Relaxed point defects in Zn2SiO4 (R-3)

Each is one defect in a periodic cell, named by the atoms that it adds and removes. Nearby atoms may have rearranged, and its site needn't be the most stable one. Unless it was free, the lattice is the bulk crystal's, which may come from another functional.

One O vacancy (O47Si12Zn24), relaxed in r2SCAN:
83
Lattice="6.9715 4.025 -6.192 -6.9715 4.025 -6.192 0 0 18.576" pbc="T T T"
O -2.193 6.755 -10.095
Zn -1.629 5.744 -8.524
Zn 1.23 5.478 -6.984
O -2.007 6.535 -6.767
Zn -4.146 3.852 -5.414
O -2.232 4.213 -5.443
O 0.072 5.507 -5.426
Si -1.558 5.701 -5.429
O 4.65 5.053 -5.218
O -1.975 6.501 -4.072
O -4.676 2.759 -3.89
O 2.533 4.085 -3.871
Si 4.16 4.25 -3.883
Zn 1.266 5.553 -3.891
O -0.297 2.546 -3.623
O 4.647 5.015 -2.518
Si -1.283 2.575 -2.311
Zn -4.171 3.802 -2.341
O -2.227 3.909 -2.347
Zn -1.562 5.744 -2.329
O 0.374 5.599 -2.162
O -0.46 2.56 -0.903
Zn 1.475 2.324 -0.766
O 2.156 4.156 -0.768
Zn 4.1 4.281 -0.78
Si 1.225 5.499 -0.773
O -2.239 6.64 -0.737
O -4.521 3.039 -0.551
O 0.236 5.525 0.535
Zn -1.492 2.844 0.799
Si -3.981 3.83 0.783
O 4.685 5.288 0.784
O -4.6 5.357 0.784
Zn -1.796 5.436 0.772
O 1.942 1.559 0.96
O -4.508 3.096 2.141
Si 1.505 2.389 2.292
O -0.112 2.66 2.257
O 2.228 3.855 2.331
Zn 4.133 4.223 2.323
Zn 1.14 5.485 2.275
O -2.031 6.435 2.498
O 1.914 1.529 3.637
Zn -1.152 2.559 3.895
Zn -4.154 3.817 3.928
O -2.247 4.18 3.894
O 0.051 5.454 3.881
Si -1.572 5.667 3.874
O 4.686 4.894 4.075
O -1.97 6.505 5.216
Zn 1.671 2.31 5.421
O 2.541 4.047 5.445
Si 4.172 4.158 5.439
Zn 1.262 5.51 5.402
O -4.72 2.754 5.452
O -0.286 2.476 5.656
O 4.693 4.978 6.758
Si -1.251 2.532 6.982
Zn -4.122 3.765 6.999
O -2.174 3.881 6.963
Zn -1.552 5.724 6.957
O 0.385 5.542 7.147
O -0.345 2.452 8.337
Zn 1.601 2.312 8.507
O 2.222 4.153 8.526
Zn 4.18 4.23 8.497
Si 1.288 5.492 8.503
O -4.655 3.042 8.739
O 0.34 5.557 9.844
O -2.504 3.993 10.028
O 4.716 5.282 10.042
Zn -1.229 2.515 10.085
Si -4.134 3.85 10.069
O 1.986 1.553 10.262
O -4.612 3.092 11.429
Si 1.599 2.378 11.616
O -0.023 2.62 11.615
O 2.299 3.854 11.627
Zn 4.212 4.263 11.625
O 2.033 1.534 12.955
Zn -1.169 2.575 13.187
Zn 1.664 2.344 14.709
O 2.213 1.342 16.28
